Relaxed structures from a DFT study of gaseous Os(OH); name: hydroxoosmium

They can include metastable forms and fragments. An ion may have rearranged or come apart. Learned potentials proposed many of the starting structures.

The neutral form of Os(OH) (1 H, 1 O and 1 Os atoms, quartet), relaxed in ωB97X-D3(BJ):
3
pbc="F F F"
Os -0.625 0.402 -1.169
O 0.001 0.166 0.546
H 0.624 -0.568 0.623

The cation of Os(OH) (1 H, 1 O and 1 Os atoms, charge +1, quintet), relaxed in ωB97X-D3(BJ):
3
pbc="F F F"
Os -0.674 0.435 -1.171
O 0.01 0.125 0.476
H 0.664 -0.56 0.695

The anion of Os(OH) (1 H, 1 O and 1 Os atoms, charge -1, quintet), relaxed in ωB97X-D3(BJ):
3
pbc="F F F"
Os -0.653 0.391 -1.275
O 0.032 0.185 0.61
H 0.621 -0.576 0.664
